Relaxed surfaces of SiTc2W7 (P4/mmm)

Miller indices refer to the conventional cell with roughly a = 3.1 Å, c = 15.5 Å. A slab's termination, or an adsorbate's site, needn't be the most stable one. Unless it was free, the lattice is the bulk crystal's, which may come from another functional.

A (001) slab (2 Si, 4 Tc and 14 W atoms), relaxed in r2SCAN:
20
Lattice="4.4313 0 0 0 4.4313 0 0 0 30.1882" pbc="T T F"
Si 0 0 7.686
Tc 2.216 0 8.814
Tc 0 2.216 8.814
W 2.216 2.216 10.241
W 0 0 10.35
W 2.216 0 11.906
W 0 2.216 11.906
W 0 0 13.502
W 2.216 2.216 13.48
W 2.216 0 15.094
W 0 2.216 15.094
W 0 0 16.708
W 2.216 2.216 16.687
W 2.216 0 18.282
W 0 2.216 18.282
W 2.216 2.216 19.838
W 0 0 19.947
Tc 2.216 0 21.374
Tc 0 2.216 21.374
Si 2.216 2.216 22.502

A (001) slab with Si beyond the crystal's formula (2 Si, 2 Tc and 7 W atoms), relaxed in r2SCAN:
11
Lattice="3.1334 0 0 0 3.1334 0 0 0 30.1882" pbc="T T F"
Si 0 0 7.569
Tc 1.567 1.567 8.701
W 0 0 10.34
W 1.567 1.567 11.9
W 0 0 13.501
W 1.567 1.567 15.094
W 0 0 16.687
W 1.567 1.567 18.288
W 0 0 19.848
Tc 1.567 1.567 21.487
Si 0 0 22.62

A (001) slab with SiTc4W4 beyond the crystal's formula (2 Si, 6 Tc and 11 W atoms), relaxed in r2SCAN:
19
Lattice="3.1334 0 0 0 3.1334 0 0 0 42.4374" pbc="T T F"
Tc 0 0 7.609
W 1.567 1.567 8.904
W 0 0 10.568
Tc 1.567 1.567 12.076
Si 0 0 13.509
Tc 1.567 1.567 14.905
W 0 0 16.44
W 1.567 1.567 18.029
W 0 0 19.62
W 1.567 1.567 21.219
W 0 0 22.817
W 1.567 1.567 24.409
W 0 0 25.998
Tc 1.567 1.567 27.532
Si 0 0 28.928
Tc 1.567 1.567 30.361
W 0 0 31.869
W 1.567 1.567 33.534
Tc 0 0 34.829
